Relaxed structures: Pm-3m NbRh3(100) on P-3m1 ZrSe2(0001)

5 cells of NbRh3(100) on 6 of ZrSe2(0001), with [010] along [11-20]; the film is strained by +2.2% and −1.7% in the plane and −0.1% along its normal. The learned potential PET-MAD placed the film on the substrate, for up to three pairs of terminations. DFT then relaxed up to 6 Å on each side of the interface, with the rest of the substrate held and the rest of the film rigid, and the same atoms of each slab alone.

The interface (15 Nb, 45 Rh, 48 Se and 24 Zr atoms), relaxed in r2SCAN+rVV10:
132
Lattice="3.7959 0 0 0 19.7241 0 0 0 48" pbc="T T F"
Se 1.899 1.095 7.332
Se 0.001 4.383 7.332
Se 1.899 7.67 7.332
Se 0.001 10.957 7.332
Se 1.899 14.245 7.332
Se 0.001 17.532 7.332
Zr 1.893 3.279 8.894
Zr 3.791 6.566 8.894
Zr 1.893 9.853 8.894
Zr 3.791 13.141 8.894
Zr 1.893 16.428 8.894
Zr 3.791 19.715 8.894
Se 3.794 2.193 10.451
Se 1.897 5.48 10.451
Se 3.794 8.768 10.451
Se 1.897 12.055 10.451
Se 3.794 15.342 10.451
Se 1.897 18.63 10.451
Se 1.898 1.096 13.47
Se 0 4.383 13.47
Se 1.898 7.671 13.47
Se 0 10.958 13.47
Se 1.898 14.245 13.47
Se 0 17.532 13.47
Zr 0 0 15.038
Zr 1.898 3.287 15.038
Zr 0 6.575 15.038
Zr 1.898 9.862 15.038
Zr 0 13.149 15.038
Zr 1.898 16.437 15.038
Se 0 2.192 16.605
Se 1.898 5.479 16.605
Se 0 8.766 16.605
Se 1.898 12.054 16.605
Se 0 15.341 16.605
Se 1.898 18.628 16.605
Se 1.898 1.096 19.663
Se 0 4.383 19.663
Se 1.898 7.671 19.663
Se 0 10.958 19.663
Se 1.898 14.245 19.663
Se 0 17.532 19.663
Zr 0 0 21.23
Zr 1.898 3.287 21.23
Zr 0 6.575 21.23
Zr 1.898 9.862 21.23
Zr 0 13.149 21.23
Zr 1.898 16.437 21.23
Se 0 2.192 22.798
Se 1.898 5.479 22.798
Se 0 8.766 22.798
Se 1.898 12.054 22.798
Se 0 15.341 22.798
Se 1.898 18.628 22.798
Se 1.91 7.842 25.689
Se 0.012 17.565 25.723
Se 1.911 1.137 25.797
Se 0.015 4.336 25.887
Se 0.015 11.074 25.911
Se 1.914 14.088 26.013
Zr 0.012 6.745 27.138
Zr 1.909 16.426 27.198
Zr 0.013 0.056 27.316
Zr 1.914 3.251 27.428
Zr 1.913 10.008 27.427
Zr 0.017 13.133 27.686
Se 1.911 5.615 28.778
Se 1.911 18.628 28.831
Se 0.015 8.746 28.943
Se 0.012 15.537 28.973
Se 0.018 2.177 29.244
Se 1.916 11.942 29.355
Rh 0.023 12.176 31.111
Rh 0.023 0.335 31.178
Nb 1.921 2.32 31.33
Rh 0.024 4.255 31.256
Nb 1.921 6.207 31.331
Rh 0.024 8.114 31.265
Nb 1.922 10.044 31.297
Nb 1.922 14.209 31.261
Rh 0.024 16.169 31.282
Nb 1.921 18.053 31.358
Rh 1.921 12.156 33.006
Rh 1.922 0.322 33.083
Rh 0.023 2.273 33.145
Rh 1.922 4.237 33.121
Rh 1.921 8.204 33.145
Rh 0.023 10.184 33.066
Rh 0.023 14.113 33.066
Rh 1.922 16.064 33.141
Rh 0.024 18.105 33.144
Rh 0.024 6.196 33.155
Rh 0.024 12.142 35.019
Rh 0.024 0.321 35.076
Nb 1.922 2.279 35.118
Rh 0.024 4.245 35.082
Nb 1.922 6.225 35.118
Rh 0.024 8.208 35.078
Nb 1.922 10.18 35.095
Nb 1.922 14.107 35.093
Rh 0.024 16.082 35.072
Nb 1.922 18.067 35.114
Rh 1.922 0.309 36.986
Rh 0.023 2.282 36.975
Rh 1.922 4.254 36.986
Rh 0.023 6.227 36.975
Rh 1.922 8.199 36.986
Rh 0.023 10.172 36.975
Rh 1.922 12.144 36.986
Rh 0.023 14.117 36.975
Rh 1.922 16.088 36.986
Rh 0.023 18.062 36.975
Rh 0.024 0.309 38.913
Rh 0.024 4.254 38.913
Rh 0.024 8.199 38.913
Rh 0.024 12.144 38.913
Rh 0.024 16.089 38.913
Nb 1.922 2.283 38.957
Nb 1.922 6.228 38.957
Nb 1.922 10.173 38.957
Nb 1.922 14.118 38.957
Nb 1.922 18.062 38.957
Rh 1.923 0.31 40.718
Rh 0.026 2.28 40.699
Rh 1.923 4.255 40.718
Rh 0.026 6.225 40.699
Rh 1.923 8.2 40.718
Rh 0.026 10.17 40.699
Rh 1.923 12.145 40.718
Rh 0.026 14.115 40.699
Rh 1.923 16.089 40.718
Rh 0.026 18.06 40.699

The strained slab of Pm-3m NbRh3(100) alone (15 Nb and 45 Rh atoms), relaxed in r2SCAN+rVV10:
60
Lattice="3.7959 0 0 0 19.7241 0 0 0 23.04" pbc="T T F"
Rh 0.033 0.344 6.742
Rh 0.033 4.288 6.742
Rh 0.033 8.233 6.742
Rh 0.033 12.178 6.742
Rh 0.033 16.123 6.742
Nb 1.931 2.315 6.875
Nb 1.931 6.26 6.875
Nb 1.931 10.205 6.875
Nb 1.931 14.15 6.875
Nb 1.931 18.095 6.875
Rh 1.931 0.343 8.632
Rh 0.033 2.316 8.646
Rh 1.931 4.288 8.632
Rh 0.033 6.26 8.646
Rh 1.931 8.233 8.632
Rh 0.033 10.205 8.646
Rh 1.931 12.177 8.632
Rh 0.033 14.15 8.646
Rh 1.931 16.122 8.632
Rh 0.033 18.095 8.646
Rh 0.033 0.343 10.594
Nb 1.931 2.316 10.63
Rh 0.033 4.288 10.594
Nb 1.931 6.261 10.63
Rh 0.033 8.233 10.594
Nb 1.931 10.205 10.63
Rh 0.033 12.178 10.594
Nb 1.931 14.15 10.63
Rh 0.033 16.122 10.594
Nb 1.931 18.095 10.63
Rh 1.932 0.343 12.51
Rh 0.032 2.316 12.499
Rh 1.932 4.287 12.51
Rh 0.032 6.261 12.499
Rh 1.932 8.232 12.51
Rh 0.032 10.205 12.499
Rh 1.932 12.177 12.51
Rh 0.032 14.15 12.499
Rh 1.932 16.122 12.51
Rh 0.032 18.095 12.499
Rh 0.033 0.343 14.437
Rh 0.033 4.288 14.437
Rh 0.033 8.232 14.437
Rh 0.033 12.177 14.437
Rh 0.033 16.122 14.437
Nb 1.931 2.317 14.481
Nb 1.931 6.261 14.481
Nb 1.931 10.206 14.481
Nb 1.931 14.151 14.481
Nb 1.931 18.096 14.481
Rh 1.933 0.344 16.242
Rh 0.035 2.314 16.223
Rh 1.933 4.288 16.242
Rh 0.035 6.259 16.223
Rh 1.933 8.233 16.242
Rh 0.035 10.203 16.223
Rh 1.933 12.178 16.242
Rh 0.035 14.148 16.223
Rh 1.933 16.123 16.242
Rh 0.035 18.093 16.223

The interface (15 Nb, 45 Rh, 48 Se and 24 Zr atoms), relaxed in r2SCAN+rVV10:
132
Lattice="3.7959 0 0 0 19.7241 0 0 0 48" pbc="T T F"
Se 1.899 1.095 7.384
Se 0.001 4.383 7.384
Se 1.899 7.67 7.384
Se 0.001 10.957 7.384
Se 1.899 14.245 7.384
Se 0.001 17.532 7.384
Zr 1.893 3.279 8.946
Zr 3.791 6.566 8.946
Zr 1.893 9.853 8.946
Zr 3.791 13.141 8.946
Zr 1.893 16.428 8.946
Zr 3.791 19.715 8.946
Se 3.794 2.193 10.504
Se 1.897 5.48 10.504
Se 3.794 8.768 10.504
Se 1.897 12.055 10.504
Se 3.794 15.342 10.504
Se 1.897 18.63 10.504
Se 1.898 1.096 13.522
Se 0 4.383 13.522
Se 1.898 7.671 13.522
Se 0 10.958 13.522
Se 1.898 14.245 13.522
Se 0 17.532 13.522
Zr 0 0 15.09
Zr 1.898 3.287 15.09
Zr 0 6.575 15.09
Zr 1.898 9.862 15.09
Zr 0 13.149 15.09
Zr 1.898 16.437 15.09
Se 0 2.192 16.657
Se 1.898 5.479 16.657
Se 0 8.766 16.657
Se 1.898 12.054 16.657
Se 0 15.341 16.657
Se 1.898 18.628 16.657
Se 1.898 1.096 19.715
Se 0 4.383 19.715
Se 1.898 7.671 19.715
Se 0 10.958 19.715
Se 1.898 14.245 19.715
Se 0 17.532 19.715
Zr 0 0 21.282
Zr 1.898 3.287 21.282
Zr 0 6.575 21.282
Zr 1.898 9.862 21.282
Zr 0 13.149 21.282
Zr 1.898 16.437 21.282
Se 0 2.192 22.85
Se 1.898 5.479 22.85
Se 0 8.766 22.85
Se 1.898 12.054 22.85
Se 0 15.341 22.85
Se 1.898 18.628 22.85
Se 1.849 7.635 25.708
Se 3.78 11.021 25.744
Se 1.906 1.165 25.894
Se 0.043 4.303 25.92
Se 1.899 14.215 25.908
Se 3.789 17.527 25.87
Zr 1.879 9.865 27.226
Zr 3.733 6.607 27.263
Zr 0.013 0.039 27.375
Zr 1.879 16.411 27.394
Zr 1.943 3.354 27.549
Zr 3.774 13.088 27.465
Se 3.789 8.801 28.831
Se 1.889 18.626 28.943
Se 1.802 5.644 28.981
Se 1.883 11.906 28.993
Se 0.1 2.177 29.132
Se 0.004 15.311 29.063
Rh 2.53 2.731 31.118
Rh 0.643 0.709 31.151
Rh 0.685 4.692 31.17
Rh 2.587 6.664 31.157
Rh 0.634 8.668 31.208
Rh 2.568 10.652 31.154
Rh 0.675 12.633 31.153
Rh 2.544 14.612 31.157
Rh 0.654 16.589 31.173
Rh 2.565 18.515 31.242
Nb 2.563 4.719 32.938
Nb 2.554 8.665 32.95
Nb 2.557 12.593 32.932
Nb 2.552 0.789 32.955
Rh 0.666 2.747 33.009
Rh 0.666 6.691 33.031
Rh 0.653 10.636 33.025
Rh 0.674 14.557 33.024
Nb 2.562 16.521 32.972
Rh 0.643 18.517 33.053
Rh 2.557 2.742 34.94
Rh 0.66 4.713 34.949
Rh 2.564 6.682 34.946
Rh 0.663 8.658 34.95
Rh 2.558 10.634 34.947
Rh 0.66 12.602 34.947
Rh 2.56 14.571 34.946
Rh 0.66 0.777 34.953
Rh 0.658 16.539 34.958
Rh 2.555 18.521 34.961
Nb 2.558 0.769 36.819
Nb 2.558 4.713 36.819
Nb 2.558 8.658 36.819
Nb 2.558 12.603 36.819
Nb 2.558 16.548 36.819
Rh 0.661 2.74 36.859
Rh 0.661 6.685 36.859
Rh 0.661 10.63 36.859
Rh 0.661 14.575 36.859
Rh 0.661 18.519 36.859
Rh 0.659 0.769 38.804
Rh 2.558 2.739 38.808
Rh 0.659 4.714 38.804
Rh 2.558 6.684 38.808
Rh 0.659 8.659 38.804
Rh 2.558 10.629 38.808
Rh 0.659 12.603 38.804
Rh 2.558 14.574 38.808
Rh 0.659 16.548 38.804
Rh 2.558 18.518 38.808
Nb 2.561 0.768 40.611
Nb 2.561 4.713 40.611
Nb 2.561 8.658 40.611
Nb 2.561 12.603 40.611
Nb 2.561 16.548 40.611
Rh 0.661 2.74 40.663
Rh 0.661 6.685 40.663
Rh 0.661 10.63 40.663
Rh 0.661 14.575 40.663
Rh 0.661 18.52 40.663

The strained slab of Pm-3m NbRh3(100) alone (15 Nb and 45 Rh atoms), relaxed in r2SCAN+rVV10:
60
Lattice="3.7959 0 0 0 19.7241 0 0 0 23.04" pbc="T T F"
Rh 0.657 0.778 6.778
Rh 2.555 2.75 6.762
Rh 0.657 4.723 6.778
Rh 2.555 6.695 6.762
Rh 0.657 8.668 6.778
Rh 2.555 10.64 6.762
Rh 0.657 12.612 6.778
Rh 2.555 14.585 6.762
Rh 0.657 16.557 6.778
Rh 2.555 18.53 6.762
Nb 2.555 0.778 8.507
Nb 2.555 4.723 8.507
Nb 2.555 8.668 8.507
Nb 2.555 12.612 8.507
Nb 2.555 16.557 8.507
Rh 0.657 2.75 8.608
Rh 0.657 6.695 8.608
Rh 0.657 10.64 8.608
Rh 0.657 14.585 8.608
Rh 0.657 18.53 8.608
Rh 0.657 0.778 10.53
Rh 2.555 2.75 10.528
Rh 0.657 4.723 10.53
Rh 2.555 6.695 10.528
Rh 0.657 8.668 10.53
Rh 2.555 10.64 10.528
Rh 0.657 12.612 10.53
Rh 2.555 14.585 10.528
Rh 0.657 16.557 10.53
Rh 2.555 18.53 10.528
Nb 2.554 0.778 12.399
Rh 0.658 2.75 12.44
Nb 2.554 4.723 12.399
Rh 0.658 6.695 12.44
Nb 2.554 8.668 12.399
Rh 0.658 10.639 12.44
Nb 2.554 12.613 12.399
Rh 0.658 14.584 12.44
Nb 2.554 16.558 12.399
Rh 0.658 18.529 12.44
Rh 0.655 0.779 14.384
Rh 2.554 2.749 14.389
Rh 0.655 4.723 14.384
Rh 2.554 6.694 14.389
Rh 0.655 8.668 14.384
Rh 2.554 10.639 14.389
Rh 0.655 12.613 14.384
Rh 2.554 14.583 14.389
Rh 0.655 16.558 14.384
Rh 2.554 18.528 14.389
Nb 2.557 0.778 16.192
Rh 0.657 2.75 16.243
Nb 2.557 4.723 16.192
Rh 0.657 6.695 16.243
Nb 2.557 8.668 16.192
Rh 0.657 10.64 16.243
Nb 2.557 12.613 16.192
Rh 0.657 14.585 16.243
Nb 2.557 16.557 16.192
Rh 0.657 18.529 16.243
